Relaxed structures from a DFT study of CHCHCCHCH adsorbed on Ni-terminated δ-Ni2Si(100) (axes b < a < c)

They can include metastable forms and reference structures, such as a clean host or a free molecule. Learned potentials proposed many of the starting structures, and made any amorphous part.

A slab (C5H4Ni48Si24), relaxed in rev-vdW-DF2 with the first 32 atoms held:
81
Lattice="10.2355 0 0 -0.551 10.2207 0 0 0 22.5" pbc="T T F"
Ni 0.311 1.679 6
Ni 7.85 4.234 6
Ni 5.154 6.789 6
Ni 2.457 9.344 6
Ni 4.737 0.949 6.646
Ni 2.041 3.504 6.646
Ni 9.58 6.059 6.646
Ni 6.883 8.614 6.646
Si 9.008 0.055 6.872
Si 6.311 2.61 6.872
Si 3.615 5.165 6.872
Si 0.918 7.72 6.872
Si 2.542 1.332 7.232
Si -0.155 3.887 7.232
Si 7.384 6.443 7.232
Si 4.687 8.998 7.232
Ni 8.507 2.226 7.459
Ni 5.81 4.782 7.459
Ni 3.114 7.337 7.459
Ni 0.417 9.892 7.459
Ni 6.777 0.401 8.104
Ni 4.081 2.956 8.104
Ni 1.384 5.511 8.104
Ni 8.923 8.067 8.104
Ni 0.762 2.154 8.508
Ni 8.3 4.709 8.508
Ni 5.604 7.264 8.508
Ni 2.907 9.819 8.508
Ni 9.268 0.329 9.154
Ni 6.571 2.884 9.154
Ni 3.874 5.439 9.154
Ni 1.178 7.994 9.154
Si 4.979 1.217 9.281
Si 7.149 8.882 9.34
Si 2.293 3.778 9.371
Si 9.839 6.325 9.357
Si 8.763 2.477 9.757
Si 6.04 5.04 9.774
Si 3.337 7.584 9.786
Si 0.644 10.136 9.778
Ni 7.613 6.692 9.94
Ni 4.935 9.254 9.892
Ni 2.778 1.583 9.96
Ni 0.09 4.136 9.951
Ni 1.816 5.95 10.543
Ni 9.343 8.469 10.513
Ni 7.246 0.863 10.573
Ni 4.468 3.442 10.554
Ni 7.909 4.247 11.024
Ni 5.18 6.864 11.031
Ni 0.308 1.729 11.096
Ni 2.51 9.401 11.054
Ni 4.764 0.962 11.501
Ni 2.087 3.438 11.621
Ni 9.553 6.028 11.592
Ni 6.833 8.634 11.586
Si 6.311 2.649 11.893
Si 8.382 10.215 12.14
Ni 5.799 4.822 12.197
Si 3.557 5.119 12.242
Ni 3.074 7.32 12.238
Si 4.643 8.992 12.211
Ni 0.359 9.815 12.164
Si 2.526 1.206 12.281
Si -0.155 3.854 12.274
Si 7.376 6.457 12.271
Si 0.837 7.627 12.304
Ni 8.447 2.214 12.459
Ni 1.356 5.464 12.897
Ni 8.873 8.052 12.889
Ni 6.629 0.391 13.029
Ni 4.238 2.966 12.996
C 2.9 1.727 14.038
C 5.421 1.658 14.057
C 7.919 1.649 14.198
H 2.038 2.086 14.614
C 4.147 1.793 14.689
H 8.761 1.358 14.842
C 6.654 1.528 14.782
H 4.165 2.15 15.729
H 6.572 1.157 15.816

A slab (C5H4Ni48Si24), relaxed in rev-vdW-DF2 with the first 32 atoms held:
81
Lattice="10.2355 0 0 -0.551 10.2207 0 0 0 22.5" pbc="T T F"
Ni 0.311 1.679 6
Ni 7.85 4.234 6
Ni 5.154 6.789 6
Ni 2.457 9.344 6
Ni 4.737 0.949 6.646
Ni 2.041 3.504 6.646
Ni 9.58 6.059 6.646
Ni 6.883 8.614 6.646
Si 9.008 0.055 6.872
Si 6.311 2.61 6.872
Si 3.615 5.165 6.872
Si 0.918 7.72 6.872
Si 2.542 1.332 7.232
Si -0.155 3.887 7.232
Si 7.384 6.443 7.232
Si 4.687 8.998 7.232
Ni 8.507 2.226 7.459
Ni 5.81 4.782 7.459
Ni 3.114 7.337 7.459
Ni 0.417 9.892 7.459
Ni 6.777 0.401 8.104
Ni 4.081 2.956 8.104
Ni 1.384 5.511 8.104
Ni 8.923 8.067 8.104
Ni 0.762 2.154 8.508
Ni 8.3 4.709 8.508
Ni 5.604 7.264 8.508
Ni 2.907 9.819 8.508
Ni 9.268 0.329 9.154
Ni 6.571 2.884 9.154
Ni 3.874 5.439 9.154
Ni 1.178 7.994 9.154
Si 4.998 1.224 9.333
Si 2.284 3.778 9.301
Si 7.143 8.872 9.3
Si 9.839 6.333 9.522
Si 8.735 2.473 9.773
Si 6.044 5.022 9.773
Si 3.348 7.58 9.775
Si 0.647 10.14 9.775
Ni 2.78 1.583 9.895
Ni 4.925 9.249 9.895
Ni 0.077 4.143 10.005
Ni 7.627 6.688 10.004
Ni 7.177 0.838 10.517
Ni 4.494 3.379 10.516
Ni 1.811 5.971 10.568
Ni 9.358 8.517 10.568
Ni 0.359 1.731 11.046
Ni 7.871 4.256 11.029
Ni 5.203 6.839 11.045
Ni 2.518 9.409 11.01
Ni 2.07 3.532 11.516
Ni 6.909 8.646 11.515
Ni 4.721 0.931 11.564
Ni 9.428 5.901 11.909
Si 0.886 7.687 12.012
Si 8.981 0.031 12.22
Si 2.531 1.35 12.218
Ni 8.436 2.176 12.174
Ni 5.763 4.708 12.174
Si 3.591 5.137 12.22
Ni 3.109 7.356 12.22
Si 4.706 8.988 12.218
Ni 0.436 9.889 12.22
Si 6.228 2.522 12.302
Si -0.137 3.695 12.34
Si 7.189 6.45 12.337
Ni 6.753 0.363 12.885
Ni 4.044 2.93 12.885
Ni 1.472 5.542 12.952
Ni 8.948 8.156 12.953
C 9.569 6.053 13.88
C 0.629 4.013 14.024
C 7.46 7.235 14.021
H 1.222 3.277 14.574
C 0.265 5.241 14.61
C 8.704 6.935 14.61
H 6.692 7.787 14.569
H 0.509 5.486 15.652
H 8.932 7.191 15.653

A slab (C5H4Ni48Si24), relaxed in rev-vdW-DF2 with the first 32 atoms held:
81
Lattice="10.2355 0 0 -0.551 10.2207 0 0 0 22.5" pbc="T T F"
Ni 0.311 1.679 6
Ni 7.85 4.234 6
Ni 5.154 6.789 6
Ni 2.457 9.344 6
Ni 4.737 0.949 6.646
Ni 2.041 3.504 6.646
Ni 9.58 6.059 6.646
Ni 6.883 8.614 6.646
Si 9.008 0.055 6.872
Si 6.311 2.61 6.872
Si 3.615 5.165 6.872
Si 0.918 7.72 6.872
Si 2.542 1.332 7.232
Si -0.155 3.887 7.232
Si 7.384 6.443 7.232
Si 4.687 8.998 7.232
Ni 8.507 2.226 7.459
Ni 5.81 4.782 7.459
Ni 3.114 7.337 7.459
Ni 0.417 9.892 7.459
Ni 6.777 0.401 8.104
Ni 4.081 2.956 8.104
Ni 1.384 5.511 8.104
Ni 8.923 8.067 8.104
Ni 0.762 2.154 8.508
Ni 8.3 4.709 8.508
Ni 5.604 7.264 8.508
Ni 2.907 9.819 8.508
Ni 9.268 0.329 9.154
Ni 6.571 2.884 9.154
Ni 3.874 5.439 9.154
Ni 1.178 7.994 9.154
Si 7.125 8.874 9.226
Si 4.995 1.222 9.432
Si 2.301 3.778 9.368
Si 9.839 6.331 9.385
Si 8.747 2.502 9.762
Si 6.034 5.029 9.762
Si 3.332 7.559 9.785
Si 0.662 10.126 9.78
Ni 2.783 1.571 9.938
Ni 0.087 4.134 9.936
Ni 7.626 6.712 9.938
Ni 4.918 9.254 9.946
Ni 7.218 0.877 10.517
Ni 1.762 5.934 10.539
Ni 4.465 3.4 10.553
Ni 9.386 8.5 10.573
Ni 0.357 1.71 11.03
Ni 7.899 4.357 11.047
Ni 5.219 6.844 11.024
Ni 2.491 9.338 11.059
Ni 6.94 8.706 11.428
Ni 2.036 3.472 11.617
Ni 9.502 6.117 11.643
Ni 4.708 0.78 11.758
Si 6.31 2.598 11.862
Si 9.049 0.105 12.011
Si 2.481 1.302 12.234
Ni 8.516 2.293 12.205
Ni 5.746 4.743 12.184
Ni 3.065 7.219 12.195
Si -0.161 3.935 12.257
Si 7.242 6.492 12.28
Si 0.837 7.648 12.319
Si 4.725 8.775 12.257
Ni 0.422 9.847 12.267
Si 3.527 5.016 12.39
Ni 6.923 0.465 12.896
Ni 4.095 2.784 12.941
Ni 1.331 5.489 12.926
Ni 8.808 8.178 12.989
C 5.179 1.168 13.743
C 5.603 9.112 13.923
C 7.323 7.195 14.061
H 5.106 2.125 14.36
C 5.742 0.136 14.539
C 6.52 8.212 14.59
H 7.814 6.553 14.805
H 6.028 0.345 15.579
H 6.566 8.341 15.684

A slab (C5H4Ni48Si24), relaxed in rev-vdW-DF2 with the first 32 atoms held:
81
Lattice="10.2355 0 0 -0.551 10.2207 0 0 0 22.5" pbc="T T F"
Ni 0.311 1.679 6
Ni 7.85 4.234 6
Ni 5.154 6.789 6
Ni 2.457 9.344 6
Ni 4.737 0.949 6.646
Ni 2.041 3.504 6.646
Ni 9.58 6.059 6.646
Ni 6.883 8.614 6.646
Si 9.008 0.055 6.872
Si 6.311 2.61 6.872
Si 3.615 5.165 6.872
Si 0.918 7.72 6.872
Si 2.542 1.332 7.232
Si -0.155 3.887 7.232
Si 7.384 6.443 7.232
Si 4.687 8.998 7.232
Ni 8.507 2.226 7.459
Ni 5.81 4.782 7.459
Ni 3.114 7.337 7.459
Ni 0.417 9.892 7.459
Ni 6.777 0.401 8.104
Ni 4.081 2.956 8.104
Ni 1.384 5.511 8.104
Ni 8.923 8.067 8.104
Ni 0.762 2.154 8.508
Ni 8.3 4.709 8.508
Ni 5.604 7.264 8.508
Ni 2.907 9.819 8.508
Ni 9.268 0.329 9.154
Ni 6.571 2.884 9.154
Ni 3.874 5.439 9.154
Ni 1.178 7.994 9.154
Si 9.832 6.318 9.247
Si 7.132 8.881 9.294
Si 4.996 1.225 9.393
Si 2.298 3.776 9.394
Si 8.725 2.479 9.767
Si 6.027 4.997 9.789
Si 3.358 7.566 9.789
Si 0.659 10.164 9.769
Ni 2.781 1.577 9.945
Ni 7.623 6.686 9.898
Ni 4.922 9.239 9.918
Ni 0.084 4.156 9.95
Ni 4.455 3.374 10.541
Ni 9.372 8.54 10.518
Ni 7.152 0.841 10.566
Ni 1.828 5.946 10.572
Ni 7.93 4.332 11.024
Ni 2.51 9.371 11.034
Ni 0.352 1.795 11.055
Ni 5.199 6.77 11.083
Ni 9.606 6.187 11.456
Ni 6.913 8.496 11.495
Ni 4.757 0.86 11.651
Ni 1.959 3.552 11.654
Si 9.019 0.069 11.885
Si 0.934 7.77 12.065
Ni 8.431 2.216 12.173
Ni 5.786 4.64 12.195
Si 7.375 6.306 12.246
Si 4.705 8.9 12.225
Ni 0.439 9.956 12.208
Si 2.55 1.371 12.265
Si 9.931 3.966 12.293
Si 3.547 5.083 12.31
Ni 3.111 7.284 12.256
Si 6.223 2.41 12.388
Ni 4.042 2.919 12.92
Ni 8.989 8.226 12.916
Ni 6.917 0.037 12.995
Ni 1.271 5.62 12.982
C 8.211 6.658 13.94
C 9.958 4.725 14.061
C 7.462 9.116 14.127
C 9.119 5.717 14.579
C 7.958 7.9 14.654
H 0.197 4.092 14.824
H 7.689 9.96 14.812
H 9.141 5.816 15.676
H 8.409 7.96 15.656

A slab (C5H4Ni48Si24), relaxed in rev-vdW-DF2 with the first 32 atoms held:
81
Lattice="10.2355 0 0 -0.551 10.2207 0 0 0 22.5" pbc="T T F"
Ni 0.311 1.679 6
Ni 7.85 4.234 6
Ni 5.154 6.789 6
Ni 2.457 9.344 6
Ni 4.737 0.949 6.646
Ni 2.041 3.504 6.646
Ni 9.58 6.059 6.646
Ni 6.883 8.614 6.646
Si 9.008 0.055 6.872
Si 6.311 2.61 6.872
Si 3.615 5.165 6.872
Si 0.918 7.72 6.872
Si 2.542 1.332 7.232
Si -0.155 3.887 7.232
Si 7.384 6.443 7.232
Si 4.687 8.998 7.232
Ni 8.507 2.226 7.459
Ni 5.81 4.782 7.459
Ni 3.114 7.337 7.459
Ni 0.417 9.892 7.459
Ni 6.777 0.401 8.104
Ni 4.081 2.956 8.104
Ni 1.384 5.511 8.104
Ni 8.923 8.067 8.104
Ni 0.762 2.154 8.508
Ni 8.3 4.709 8.508
Ni 5.604 7.264 8.508
Ni 2.907 9.819 8.508
Ni 9.268 0.329 9.154
Ni 6.571 2.884 9.154
Ni 3.874 5.439 9.154
Ni 1.178 7.994 9.154
Si 4.982 1.228 9.292
Si 7.132 8.874 9.296
Si 2.302 3.782 9.395
Si 9.842 6.317 9.361
Si 0.674 10.146 9.738
Si 8.751 2.493 9.761
Si 6.049 5.031 9.792
Si 3.335 7.588 9.792
Ni 2.786 1.59 9.935
Ni 7.624 6.694 9.943
Ni 4.917 9.259 9.897
Ni 0.087 4.14 9.976
Ni 7.159 0.921 10.547
Ni 1.822 5.937 10.542
Ni 9.43 8.484 10.543
Ni 4.513 3.416 10.564
Ni 0.364 1.688 10.99
Ni 5.189 6.872 11.024
Ni 7.893 4.201 11.111
Ni 2.396 9.383 11.103
Ni 4.737 0.933 11.506
Ni 6.841 8.626 11.537
Ni 2.021 3.444 11.647
Ni 9.524 6.078 11.615
Si 8.988 0.01 11.755
Si 6.304 2.621 12.184
Ni 5.769 4.836 12.207
Ni 3.088 7.29 12.228
Si 0.856 7.679 12.193
Si 4.633 8.973 12.22
Si 2.535 1.294 12.263
Si -0.191 3.877 12.313
Si 3.52 5.066 12.315
Si 7.379 6.496 12.289
Ni 8.559 2.111 12.385
Ni 0.341 9.919 12.5
Ni 1.322 5.5 12.893
Ni 6.706 0.319 12.953
Ni 4.096 2.886 12.967
Ni 8.893 8.213 12.983
C 5.91 1.966 13.977
C 8.251 1.151 14.068
C 9.661 9.726 14.208
H 4.932 1.932 14.521
C 9.21 0.307 14.744
C 6.987 1.403 14.71
H 0.052 9.218 14.958
H 6.807 1.015 15.723
H 9.101 0.285 15.842
